Relaxed structures: P6/mmm YCu5(10-10) on I4/mmm ZrAl3(001)

4 cells of YCu5(10-10) on 5 of ZrAl3(001), with [0001] along [010]; the film is strained by −0.1% and −0.4% in the plane and +0.4% along its normal. The learned potential PET-MAD placed the film on the substrate, for up to three pairs of terminations. DFT then relaxed up to 6 Å on each side of the interface, with the rest of the substrate held and the rest of the film rigid, and the same atoms of each slab alone.

The interface (60 Al, 60 Cu, 12 Y and 20 Zr atoms), relaxed in r2SCAN+rVV10:
152
Lattice="3.994 0 0 0 19.9699 0 0 0 40.96" pbc="T T F"
Al 1.994 1.998 6.649
Al 1.994 5.992 6.649
Al 1.994 9.986 6.649
Al 1.994 13.98 6.649
Al 1.994 17.974 6.649
Zr 3.993 3.992 6.821
Zr 3.993 7.986 6.821
Zr 3.993 11.98 6.821
Zr 3.993 15.974 6.821
Zr 3.993 19.968 6.821
Al 1.998 0.001 8.776
Al 0 1.996 8.776
Al 1.998 3.995 8.776
Al 0 5.99 8.776
Al 1.998 7.989 8.776
Al 0 9.984 8.776
Al 1.998 11.982 8.776
Al 0 13.978 8.776
Al 1.998 15.976 8.776
Al 0 17.972 8.776
Zr 0.004 3.992 10.793
Zr 0.004 7.986 10.793
Zr 0.004 11.98 10.793
Zr 0.004 15.974 10.793
Zr 0.004 19.968 10.793
Al 2 1.995 10.961
Al 2 5.989 10.961
Al 2 9.983 10.961
Al 2 13.977 10.961
Al 2 17.971 10.961
Al 1.997 0 13.051
Al 0 1.997 13.051
Al 1.997 3.994 13.051
Al 0 5.991 13.051
Al 1.997 7.988 13.051
Al 0 9.985 13.051
Al 1.997 11.982 13.051
Al 0 13.979 13.051
Al 1.997 15.976 13.051
Al 0 17.973 13.051
Al 0 0 15.193
Al 0 3.994 15.193
Al 0 7.988 15.193
Al 0 11.982 15.193
Al 0 15.976 15.193
Zr 1.997 1.997 15.305
Zr 1.997 5.991 15.305
Zr 1.997 9.985 15.305
Zr 1.997 13.979 15.305
Zr 1.997 17.973 15.305
Al 0.001 17.973 17.234
Al 1.998 0.02 17.276
Al 0.001 2.011 17.333
Al 0.001 13.964 17.333
Al 1.998 15.956 17.276
Al 1.998 3.983 17.367
Al 0.001 5.981 17.382
Al 1.998 7.988 17.389
Al 0.001 9.995 17.383
Al 1.998 11.992 17.368
Zr 1.999 17.973 19.191
Zr 1.999 1.92 19.422
Zr 1.999 14.055 19.421
Al 0.002 16.023 19.35
Al 0.002 19.922 19.352
Al 0.002 3.923 19.511
Zr 1.999 5.961 19.487
Zr 1.999 10.015 19.489
Al 0.002 12.053 19.514
Al 0.002 7.988 19.578
Al 0.003 17.972 21.4
Al 0.003 1.745 21.527
Al 0.003 5.86 21.524
Al 0.003 10.114 21.525
Al 0.003 14.233 21.528
Al 2 16.344 21.453
Al 2 19.599 21.458
Al 2 3.704 21.749
Al 2 7.986 21.829
Al 2 12.273 21.755
Cu 2 1.405 22.849
Cu 2.001 5.761 22.916
Cu 2.001 10.211 22.915
Cu 2.001 14.576 22.855
Cu 0.004 16.406 23.318
Cu 0.004 19.532 23.32
Cu 0.004 4.29 23.509
Cu 0.004 11.677 23.513
Cu 0.005 6.776 23.799
Cu 0.004 9.192 23.797
Cu 2.001 17.968 23.774
Cu 0.004 1.871 24.024
Cu 0.004 14.095 24.023
Cu 2.001 3.204 24.447
Cu 2.002 7.984 24.401
Cu 2.001 12.767 24.446
Cu 0.005 17.969 25.53
Y 2.003 0.426 25.712
Y 2.002 15.542 25.715
Cu 0.006 3.204 25.912
Y 2.013 5.552 25.866
Cu 0.006 7.985 25.918
Y 2.006 10.418 25.864
Cu 0.005 12.766 25.913
Cu 2.002 17.97 27.193
Cu 2.002 2.957 27.265
Cu 2.002 7.985 27.321
Cu 2.002 13.01 27.266
Cu 0.005 1.744 28
Cu 0.005 4.24 28
Cu 0.005 6.736 28
Cu 0.005 9.232 28
Cu 0.005 11.729 28
Cu 0.005 14.225 28
Cu 0.005 16.721 28
Cu 0.005 19.217 28
Cu 2.002 0.495 28.724
Cu 2.002 5.488 28.724
Cu 2.002 10.48 28.724
Cu 2.002 15.473 28.724
Cu 0.004 0.494 30.141
Y 2.003 2.995 30.142
Cu 0.004 5.487 30.141
Y 2.003 7.987 30.142
Cu 0.004 10.479 30.141
Y 2.003 12.98 30.142
Cu 0.004 15.472 30.141
Y 2.003 17.972 30.142
Cu 2 0.497 31.574
Cu 2 5.489 31.574
Cu 2 10.482 31.574
Cu 2 15.474 31.574
Cu 0.003 1.737 32.298
Cu 0.003 4.249 32.303
Cu 0.003 6.729 32.298
Cu 0.003 9.241 32.303
Cu 0.003 11.722 32.298
Cu 0.003 14.234 32.303
Cu 0.003 16.714 32.298
Cu 0.003 19.226 32.303
Cu 1.998 2.992 33
Cu 1.998 7.985 33
Cu 1.998 12.977 33
Cu 1.998 17.97 33
Y 2 0.494 34.379
Cu 0.001 2.988 34.394
Y 2 5.487 34.379
Cu 0.001 7.981 34.394
Y 2 10.479 34.379
Cu 0.001 12.973 34.394
Y 2 15.471 34.379
Cu 0.001 17.966 34.394

The strained slab of P6/mmm YCu5(10-10) alone (60 Cu and 12 Y atoms), relaxed in r2SCAN+rVV10:
72
Lattice="3.994 0 0 0 19.9699 0 0 0 25.6" pbc="T T F"
Cu 1.999 0.491 7.162
Cu 1.999 5.484 7.162
Cu 1.999 10.477 7.162
Cu 1.999 15.469 7.162
Cu 0.002 1.698 7.836
Cu 0.002 4.278 7.836
Cu 0.002 6.69 7.836
Cu 0.001 9.27 7.836
Cu 0.001 11.682 7.837
Cu 0.002 14.263 7.836
Cu 0.002 16.675 7.836
Cu 0.002 19.255 7.836
Cu 1.999 2.988 8.288
Cu 1.999 7.98 8.285
Cu 1.999 12.973 8.286
Cu 1.999 17.965 8.286
Y 1.999 0.492 9.868
Cu 0.003 2.987 9.906
Y 1.999 5.485 9.868
Cu 0.003 7.98 9.905
Y 1.998 10.476 9.868
Cu 0.003 12.973 9.906
Y 1.999 15.469 9.868
Cu 0.003 17.965 9.906
Cu 2.001 2.988 11.35
Cu 2.001 7.98 11.35
Cu 2.001 12.973 11.35
Cu 2.001 17.965 11.35
Cu 0.004 1.74 12.051
Cu 0.004 4.236 12.051
Cu 0.004 6.732 12.051
Cu 0.004 9.228 12.051
Cu 0.004 11.725 12.051
Cu 0.004 14.221 12.051
Cu 0.004 16.717 12.051
Cu 0.004 19.213 12.051
Cu 2.001 0.491 12.775
Cu 2.001 5.484 12.775
Cu 2.001 10.476 12.775
Cu 2.001 15.469 12.775
Cu 0.003 0.49 14.193
Y 2.002 2.991 14.193
Cu 0.003 5.483 14.193
Y 2.002 7.983 14.193
Cu 0.003 10.475 14.193
Y 2.002 12.976 14.193
Cu 0.003 15.468 14.193
Y 2.002 17.968 14.193
Cu 1.999 0.493 15.626
Cu 1.999 5.485 15.626
Cu 1.999 10.478 15.626
Cu 1.999 15.47 15.626
Cu 0.002 1.733 16.35
Cu 0.002 6.725 16.35
Cu 0.002 11.718 16.35
Cu 0.002 16.71 16.35
Cu 0.001 4.245 16.355
Cu 0.001 9.237 16.355
Cu 0.001 14.229 16.355
Cu 0.001 19.222 16.355
Cu 1.997 2.988 17.052
Cu 1.997 7.981 17.052
Cu 1.997 12.973 17.052
Cu 1.997 17.965 17.052
Y 1.999 0.49 18.43
Cu 0 2.984 18.445
Y 1.999 5.482 18.43
Cu 0 7.977 18.445
Y 1.999 10.475 18.43
Cu 0 12.969 18.445
Y 1.999 15.467 18.43
Cu 0 17.962 18.445

The interface (60 Al, 60 Cu, 12 Y and 20 Zr atoms), relaxed in r2SCAN+rVV10:
152
Lattice="3.994 0 0 0 19.9699 0 0 0 43.2" pbc="T T F"
Al 1.994 1.998 7.399
Al 1.994 5.992 7.399
Al 1.994 9.986 7.399
Al 1.994 13.98 7.399
Al 1.994 17.974 7.399
Zr 3.993 3.992 7.571
Zr 3.993 7.986 7.571
Zr 3.993 11.98 7.571
Zr 3.993 15.974 7.571
Zr 3.993 19.968 7.571
Al 1.998 0.001 9.525
Al 0 1.996 9.525
Al 1.998 3.995 9.525
Al 0 5.99 9.525
Al 1.998 7.989 9.525
Al 0 9.984 9.525
Al 1.998 11.982 9.525
Al 0 13.978 9.525
Al 1.998 15.976 9.525
Al 0 17.972 9.525
Zr 0.004 3.992 11.542
Zr 0.004 7.986 11.542
Zr 0.004 11.98 11.542
Zr 0.004 15.974 11.542
Zr 0.004 19.968 11.542
Al 2 1.995 11.711
Al 2 5.989 11.711
Al 2 9.983 11.711
Al 2 13.977 11.711
Al 2 17.971 11.711
Al 1.997 0 13.801
Al 0 1.997 13.801
Al 1.997 3.994 13.801
Al 0 5.991 13.801
Al 1.997 7.988 13.801
Al 0 9.985 13.801
Al 1.997 11.982 13.801
Al 0 13.979 13.801
Al 1.997 15.976 13.801
Al 0 17.973 13.801
Al 0 0 15.942
Al 0 3.994 15.942
Al 0 7.988 15.942
Al 0 11.982 15.942
Al 0 15.976 15.942
Zr 1.997 1.997 16.054
Zr 1.997 5.991 16.054
Zr 1.997 9.985 16.054
Zr 1.997 13.979 16.054
Zr 1.997 17.973 16.054
Al 0 13.946 18.002
Al 1.997 15.976 17.98
Al 0 18.005 18.001
Al 1.997 0.037 18.077
Al 0 2.017 18.138
Al 0 9.964 18.138
Al 1.997 11.945 18.077
Al 1.997 3.993 18.159
Al 0 5.991 18.169
Al 1.997 7.988 18.16
Al 0 15.976 19.948
Zr 1.997 13.977 19.974
Zr 1.997 17.975 19.973
Al 0 12.036 20.241
Al 0 19.916 20.239
Zr 1.997 1.928 20.265
Al 0 3.958 20.316
Zr 1.997 5.99 20.313
Al 0 8.023 20.316
Zr 1.997 10.053 20.265
Al 1.997 15.977 21.819
Al 0 14.294 22.235
Al 0 17.659 22.235
Al 0 1.787 22.412
Al 0 5.99 22.449
Al 0 10.193 22.412
Al 1.997 12.436 22.4
Al 1.997 19.516 22.398
Al 1.997 3.825 22.533
Al 1.997 8.155 22.533
Cu 0.001 3.682 24.238
Cu 0.001 8.296 24.238
Cu 0.002 12.965 24.234
Cu 0.001 18.992 24.23
Y 1.991 15.966 24.631
Y 1.997 1.347 24.669
Y 1.997 5.989 24.672
Y 1.996 10.631 24.668
Cu 1.999 13.324 25.829
Cu 1.999 18.619 25.823
Cu 1.999 3.62 26.042
Cu 1.999 8.358 26.041
Cu 0 14.663 26.494
Cu 0 17.282 26.491
Cu 0.002 12.136 26.604
Cu 0.001 19.809 26.602
Cu 0.001 2.338 26.684
Cu 0.002 4.769 26.667
Cu 0.002 7.208 26.667
Cu 0.002 9.639 26.683
Cu 1.999 1.043 27.444
Cu 1.999 10.933 27.444
Cu 1.999 15.973 27.353
Cu 1.999 5.988 27.476
Cu 0.001 15.973 28.741
Cu 0.002 0.985 28.821
Cu 0.002 5.988 28.836
Cu 0.001 10.989 28.821
Y 1.988 13.475 28.768
Y 1.99 18.471 28.767
Y 1.994 3.498 28.859
Y 1.99 8.478 28.859
Cu 1.999 0.995 30.254
Cu 1.999 5.988 30.254
Cu 1.999 10.98 30.254
Cu 1.999 15.973 30.254
Cu 0.002 2.243 30.978
Cu 0.002 4.74 30.978
Cu 0.002 7.236 30.978
Cu 0.002 9.732 30.978
Cu 0.002 12.228 30.978
Cu 0.002 14.725 30.978
Cu 0.002 17.221 30.978
Cu 0.002 19.717 30.978
Cu 1.999 3.493 31.669
Cu 1.999 8.485 31.669
Cu 1.999 13.477 31.669
Cu 1.999 18.47 31.669
Y 1.992 0.997 33.145
Cu 0 3.493 33.113
Y 1.992 5.99 33.145
Cu 0 8.486 33.113
Y 1.992 10.982 33.145
Cu 0 13.478 33.113
Y 1.992 15.975 33.145
Cu 0 18.471 33.113
Cu 1.995 3.493 34.688
Cu 1.995 8.485 34.688
Cu 1.995 13.478 34.688
Cu 1.995 18.47 34.688
Cu 3.992 2.199 35.176
Cu 3.991 4.786 35.176
Cu 3.992 7.191 35.176
Cu 3.991 9.778 35.176
Cu 3.992 12.184 35.176
Cu 3.991 14.771 35.176
Cu 3.992 17.176 35.176
Cu 3.991 19.763 35.176
Cu 1.993 0.995 35.872
Cu 1.993 5.987 35.872
Cu 1.993 10.98 35.872
Cu 1.993 15.972 35.872

The strained slab of P6/mmm YCu5(10-10) alone (60 Cu and 12 Y atoms), relaxed in r2SCAN+rVV10:
72
Lattice="3.994 0 0 0 19.9699 0 0 0 25.6" pbc="T T F"
Cu 3.993 3.49 7.141
Cu 3.993 8.482 7.141
Cu 3.993 13.475 7.141
Cu 3.994 18.468 7.141
Y 1.993 0.989 7.154
Y 1.983 5.981 7.155
Y 1.989 10.974 7.155
Y 1.992 15.966 7.155
Cu 1.998 3.487 8.535
Cu 1.998 8.479 8.534
Cu 1.998 13.472 8.535
Cu 1.998 18.464 8.534
Cu 0.001 2.217 9.225
Cu 0 4.761 9.225
Cu 0 7.21 9.225
Cu 0 9.754 9.223
Cu 0.001 12.202 9.225
Cu 0.001 14.746 9.225
Cu 0.001 17.194 9.224
Cu 0.001 19.738 9.225
Cu 1.999 0.994 9.971
Cu 1.999 5.986 9.971
Cu 1.999 10.978 9.971
Cu 1.999 15.971 9.972
Cu 0.002 0.993 11.404
Y 1.996 3.49 11.4
Cu 0.002 5.985 11.404
Y 1.991 8.483 11.4
Cu 0.002 10.977 11.404
Y 1.995 13.475 11.4
Cu 0.002 15.971 11.404
Y 1.991 18.468 11.4
Cu 2 0.994 12.832
Cu 2 5.986 12.832
Cu 2 10.979 12.832
Cu 2 15.971 12.832
Cu 0.003 2.242 13.556
Cu 0.003 4.738 13.556
Cu 0.003 7.234 13.556
Cu 0.003 9.73 13.556
Cu 0.003 12.227 13.556
Cu 0.003 14.723 13.556
Cu 0.003 17.219 13.556
Cu 0.003 19.715 13.556
Cu 2 3.491 14.247
Cu 2 8.483 14.247
Cu 2 13.476 14.247
Cu 2 18.468 14.247
Y 1.993 0.995 15.723
Cu 0.001 3.491 15.691
Y 1.993 5.988 15.723
Cu 0.001 8.484 15.691
Y 1.993 10.98 15.723
Cu 0.001 13.476 15.691
Y 1.993 15.973 15.723
Cu 0.001 18.469 15.691
Cu 1.996 3.491 17.267
Cu 1.996 8.483 17.267
Cu 1.996 13.476 17.267
Cu 1.996 18.468 17.267
Cu 3.993 2.197 17.754
Cu 3.993 4.784 17.754
Cu 3.993 7.189 17.754
Cu 3.993 9.776 17.754
Cu 3.993 12.182 17.754
Cu 3.993 14.769 17.754
Cu 3.993 17.174 17.754
Cu 3.993 19.761 17.754
Cu 1.995 0.993 18.45
Cu 1.995 5.986 18.45
Cu 1.995 10.978 18.45
Cu 1.995 15.971 18.45

The interface (60 Al, 60 Cu, 12 Y and 20 Zr atoms), relaxed in r2SCAN+rVV10:
152
Lattice="3.994 0 0 0 19.9699 0 0 0 40.96" pbc="T T F"
Al 1.994 -0.001 6.524
Al 3.988 1.996 6.523
Al 1.994 3.993 6.524
Al 3.988 5.99 6.523
Al 1.994 7.987 6.524
Al 3.988 9.984 6.523
Al 1.994 11.981 6.524
Al 3.988 13.978 6.523
Al 1.994 15.975 6.524
Al 3.988 17.972 6.523
Al 3.989 0 8.628
Al 3.989 3.994 8.628
Al 3.989 7.988 8.628
Al 3.989 11.982 8.628
Al 3.989 15.976 8.628
Zr 1.993 1.996 8.724
Zr 1.993 5.99 8.724
Zr 1.993 9.984 8.724
Zr 1.993 13.978 8.724
Zr 1.993 17.972 8.724
Al 1.994 0 10.757
Al 3.991 1.996 10.758
Al 1.994 3.994 10.757
Al 3.991 5.99 10.758
Al 1.994 7.988 10.757
Al 3.991 9.985 10.758
Al 1.994 11.982 10.757
Al 3.991 13.978 10.758
Al 1.994 15.976 10.757
Al 3.991 17.972 10.758
Zr 1.997 1.997 12.776
Zr 1.997 5.991 12.776
Zr 1.997 9.985 12.776
Zr 1.997 13.979 12.776
Zr 1.997 17.973 12.776
Al 0 0 12.888
Al 0 3.994 12.888
Al 0 7.988 12.888
Al 0 11.982 12.888
Al 0 15.976 12.888
Al 1.997 0 15.03
Al 0 1.997 15.03
Al 1.997 3.994 15.03
Al 0 5.991 15.03
Al 1.997 7.988 15.03
Al 0 9.985 15.03
Al 1.997 11.982 15.03
Al 0 13.979 15.03
Al 1.997 15.976 15.03
Al 0 17.973 15.03
Al 1.998 1.999 17.099
Al 1.998 6.006 17.133
Al 1.998 17.962 17.133
Zr 0.001 4.016 17.23
Al 1.998 9.985 17.168
Al 1.998 13.983 17.169
Zr 0.001 19.953 17.23
Zr 0.001 7.984 17.312
Zr 0.001 11.984 17.312
Zr 0.001 15.985 17.312
Al 0.001 2.001 19.171
Al 1.998 4.04 19.257
Al 0.002 5.943 19.34
Al 1.999 11.986 19.342
Al 0.002 18.029 19.34
Al 1.998 19.932 19.256
Al 1.999 7.961 19.352
Al 0.002 9.964 19.379
Al 0.002 14.008 19.379
Al 1.999 16.01 19.353
Al 1.998 2.002 20.859
Zr 0.003 7.913 21.349
Zr 0.003 11.986 21.307
Al 1.999 5.835 21.42
Zr 0.003 16.061 21.352
Al 1.999 18.141 21.417
Zr 0.002 0.17 21.456
Zr 0.002 3.835 21.457
Al 2 9.915 21.798
Al 2 14.061 21.794
Cu 2.004 2.01 23.131
Cu 2.002 7.458 23.128
Cu 2.002 16.526 23.13
Cu 2.002 11.992 23.18
Cu 0.006 5.87 23.506
Cu 0.006 18.117 23.508
Cu 0.006 10.669 23.713
Cu 0.006 13.328 23.698
Cu 2.004 4.508 23.824
Cu 2.004 19.481 23.818
Cu 0.007 0.838 24.055
Cu 0.007 3.181 24.058
Cu 0.006 8.22 24.15
Cu 0.006 15.774 24.158
Cu 2.004 9.551 24.496
Cu 2.004 14.438 24.495
Y 2.007 2.01 25.935
Cu 0.01 4.654 25.876
Y 2.007 6.946 25.926
Y 2.008 17.046 25.927
Cu 0.01 19.338 25.876
Cu 0.009 9.612 26.018
Y 2.01 11.995 25.974
Cu 0.009 14.373 26.016
Cu 2.006 4.501 27.401
Cu 2.006 9.476 27.41
Cu 2.006 14.514 27.409
Cu 2.006 19.49 27.402
Cu 0.009 0.762 28.108
Cu 0.009 3.258 28.108
Cu 0.009 5.754 28.108
Cu 0.009 8.25 28.108
Cu 0.009 10.747 28.108
Cu 0.009 13.243 28.108
Cu 0.009 15.739 28.108
Cu 0.009 18.235 28.108
Cu 2.006 2.01 28.831
Cu 2.006 7.002 28.831
Cu 2.006 11.995 28.831
Cu 2.006 16.987 28.831
Cu 0.008 2.009 30.249
Y 2.007 4.509 30.249
Cu 0.008 7.001 30.249
Y 2.007 9.502 30.249
Cu 0.008 11.994 30.249
Y 2.007 14.494 30.249
Cu 0.008 16.986 30.249
Y 2.007 19.487 30.249
Cu 2.004 2.011 31.682
Cu 2.004 7.003 31.682
Cu 2.004 11.996 31.682
Cu 2.004 16.988 31.682
Cu 0.006 0.77 32.411
Cu 0.007 3.251 32.406
Cu 0.006 5.763 32.411
Cu 0.007 8.244 32.406
Cu 0.006 10.755 32.411
Cu 0.007 13.236 32.406
Cu 0.006 15.748 32.411
Cu 0.007 18.229 32.406
Cu 2.002 4.506 33.108
Cu 2.002 9.499 33.108
Cu 2.002 14.492 33.108
Cu 2.002 19.484 33.108
Y 2.004 2.008 34.486
Cu 0.005 4.503 34.502
Y 2.004 7.001 34.486
Cu 0.005 9.495 34.502
Y 2.004 11.993 34.486
Cu 0.005 14.488 34.502
Y 2.004 16.986 34.486
Cu 0.005 19.48 34.502
